Relaxed point defects in S8CH4 (P4/n)

Each is one defect in a periodic cell, named by the atoms that it adds and removes. Nearby atoms may have rearranged, and its site needn't be the most stable one. Unless it was free, the lattice is the bulk crystal's, which may come from another functional.

P in place of one S atom (C6H24PS47, charge -1), loosely relaxed in r2SCAN+rVV10:
78
Lattice="10.663 0 0 0 10.663 0 0 0 12.8881" pbc="T T T"
H 7.82 1.79 0.612
H 8.21 3.523 0.605
H 3.509 7.822 0.602
H 1.782 8.246 0.613
S 1.479 0.751 0.781
S 4.783 1.421 0.838
P 4.043 4.8 0.792
S 0.684 4.026 0.864
S 3.272 0.414 1.753
S 0.422 2.218 1.771
S 5.05 3.297 1.802
S 2.253 5.062 1.827
S 8.546 5.665 2.537
S 5.646 7.329 2.52
S 10.247 8.552 2.487
S 7.358 10.235 2.483
S 9.162 9.999 3.443
S 6.767 5.944 3.522
S 9.988 6.774 3.479
S 5.928 9.164 3.475
H 8.878 2.454 3.668
H 7.138 2.83 3.659
H 2.458 7.143 3.665
H 2.84 8.882 3.674
C 8.005 2.64 4.295
C 2.646 8.01 4.301
H 7.816 1.77 4.926
H 8.191 3.51 4.929
H 3.514 7.818 4.935
H 1.775 8.198 4.932
S 1.434 0.648 5.108
S 4.68 1.425 5.086
S 0.66 3.896 5.084
S 3.898 4.659 5.065
S 2.122 4.953 6.05
S 3.226 0.379 6.075
S 0.388 2.118 6.074
S 4.953 3.215 6.055
S 8.569 5.702 6.807
S 5.704 7.416 6.8
S 10.274 8.571 6.807
S 7.411 10.281 6.801
S 6.776 5.97 7.769
S 10.017 6.778 7.773
S 5.963 9.207 7.769
S 9.201 10.021 7.77
H 8.854 2.474 7.961
H 7.116 2.859 7.965
H 2.468 7.109 7.967
H 2.853 8.848 7.961
C 7.986 2.666 8.594
C 2.661 7.981 8.595
H 7.795 1.797 9.227
H 8.182 3.533 9.228
H 3.529 7.791 9.229
H 1.793 8.177 9.228
S 1.437 0.658 9.396
S 4.675 1.436 9.427
S 0.666 3.904 9.438
S 3.9 4.664 9.499
S 3.217 0.352 10.373
S 0.368 2.101 10.378
S 4.939 3.189 10.459
S 2.11 4.928 10.465
S 8.545 5.702 11.112
S 5.688 7.411 11.12
S 10.253 8.56 11.115
S 7.393 10.274 11.13
S 6.747 5.95 12.085
S 9.998 6.766 12.082
S 5.94 9.201 12.094
S 9.195 10.021 12.079
H 8.884 2.461 12.232
H 7.139 2.847 12.241
H 2.436 7.17 12.238
H 2.849 8.909 12.237
C 8.015 2.655 12.863
C 2.643 8.04 12.863

P in place of one S atom (C6H24PS47, charge +1), loosely relaxed in r2SCAN+rVV10:
78
Lattice="10.663 0 0 0 10.663 0 0 0 12.8881" pbc="T T T"
C 8.005 2.71 0.174
P 3.378 4.165 0.546
H 3.528 7.753 0.5
H 1.797 8.202 0.492
S 1.119 3.71 0.601
S 1.572 0.511 0.817
H 7.816 1.841 0.808
H 8.205 3.583 0.798
S 4.761 1.367 0.964
S 3.391 0.066 1.726
S 1.94 5.253 1.682
S 0.785 2.037 1.886
S 4.287 3.07 2.063
S 8.638 5.747 2.49
S 5.763 7.412 2.474
S 10.337 8.597 2.531
S 7.462 10.275 2.512
S 6.823 5.949 3.428
S 10.049 6.819 3.511
S 6.025 9.189 3.481
S 9.253 10.047 3.482
H 8.839 2.49 3.573
H 7.101 2.882 3.583
H 2.491 7.13 3.708
H 2.893 8.87 3.703
C 7.974 2.687 4.212
C 2.696 8.002 4.335
H 7.781 1.82 4.846
H 8.174 3.557 4.842
H 3.568 7.8 4.96
H 1.831 8.202 4.971
S 1.445 0.648 5.11
S 4.688 1.448 5.14
S 0.641 3.906 5.095
S 3.882 4.719 5.156
S 0.354 2.106 6.045
S 3.224 0.388 6.097
S 4.954 3.249 6.096
S 2.075 4.97 6.095
S 8.55 5.712 6.815
S 5.705 7.459 6.809
S 10.287 8.564 6.806
S 7.441 10.311 6.794
S 6.761 6.001 7.779
S 10.007 6.778 7.778
S 5.983 9.255 7.766
S 9.229 10.03 7.761
H 8.859 2.475 7.982
H 7.122 2.865 7.976
H 2.467 7.188 7.969
H 2.863 8.923 7.988
C 7.988 2.67 8.612
C 2.663 8.049 8.613
H 7.791 1.8 9.242
H 8.18 3.54 9.243
H 3.531 7.846 9.244
H 1.791 8.24 9.242
S 4.655 1.479 9.41
S 0.595 3.903 9.432
S 3.862 4.732 9.41
S 1.42 0.665 9.508
S 3.231 0.438 10.444
S 0.348 2.136 10.45
S 4.953 3.278 10.354
S 2.051 5.012 10.352
S 8.519 5.703 11.115
S 5.712 7.495 11.087
S 10.263 8.566 11.098
S 7.453 10.353 11.134
S 6.729 6.018 12.071
S 9.976 6.778 12.067
H 2.435 7.102 12.13
H 2.893 8.817 12.107
S 5.995 9.272 12.076
S 9.238 10.029 12.095
H 8.865 2.513 12.418
H 7.135 2.901 12.428
C 2.663 7.968 12.754

P in place of one S atom (C6H24PS47, atomic moments summing to 0.6 μB), loosely relaxed in r2SCAN+rVV10:
78
Lattice="10.663 0 0 0 10.663 0 0 0 12.8881" pbc="T T T"
C 7.827 2.675 0.027
C 2.747 8.267 0.126
H 8.092 3.539 0.643
S 0.566 4.006 0.588
H 7.737 1.794 0.663
H 1.83 8.408 0.699
S 3.84 4.842 0.778
H 3.559 7.995 0.806
S 1.387 0.812 0.922
S 4.672 1.481 1.342
S 1.94 5.17 1.543
S 0.21 2.307 1.678
P 4.972 3.506 1.969
S 3.005 0.614 2.149
S 5.825 7.362 2.532
S 10.395 8.604 2.529
S 7.499 10.254 2.493
S 8.714 5.711 2.55
H 7.382 2.766 3.413
S 6.938 5.971 3.535
S 10.167 6.806 3.491
S 6.048 9.175 3.452
S 9.281 10.03 3.485
S 3.825 3.841 3.732
H 2.602 7.243 3.684
H 9.087 2.41 3.772
H 3.004 8.971 3.86
C 8.108 2.596 4.21
C 2.782 8.048 4.399
H 7.802 1.732 4.805
H 8.156 3.475 4.854
H 3.628 7.779 5.037
H 1.896 8.19 5.021
S 4.669 1.035 5.221
S 4.97 3.057 5.242
S 0.523 3.896 5.169
S 1.33 0.626 5.357
S 1.871 4.981 6.046
S 0.209 2.073 6.22
S 3.099 0.515 6.424
S 8.632 5.63 6.85
S 5.756 7.316 6.793
S 7.423 10.206 6.849
S 10.3 8.519 6.882
S 6.808 5.861 7.768
S 5.974 9.103 7.784
S 9.193 9.941 7.848
S 10.031 6.732 7.853
H 2.465 7.036 7.946
H 2.882 8.767 7.917
H 8.776 2.388 8.013
H 7.043 2.801 7.972
C 7.9 2.615 8.624
C 2.689 7.909 8.563
H 8.098 3.5 9.234
H 3.568 7.704 9.178
H 1.838 8.122 9.214
H 7.684 1.77 9.279
S 0.662 3.897 9.414
S 3.912 4.639 9.418
S 1.398 0.641 9.464
S 4.664 1.403 9.459
S 3.194 0.347 10.416
S 0.359 2.127 10.413
S 4.932 3.186 10.431
S 2.122 4.964 10.368
S 8.592 5.736 11.109
S 5.72 7.433 11.141
S 10.313 8.596 11.098
S 7.436 10.294 11.102
S 6.812 5.99 12.094
S 10.047 6.813 12.074
S 6.004 9.229 12.098
S 9.234 10.044 12.062
H 8.602 2.507 12.165
H 2.602 7.471 12.28
H 6.876 2.861 12.412
H 2.999 9.195 12.498
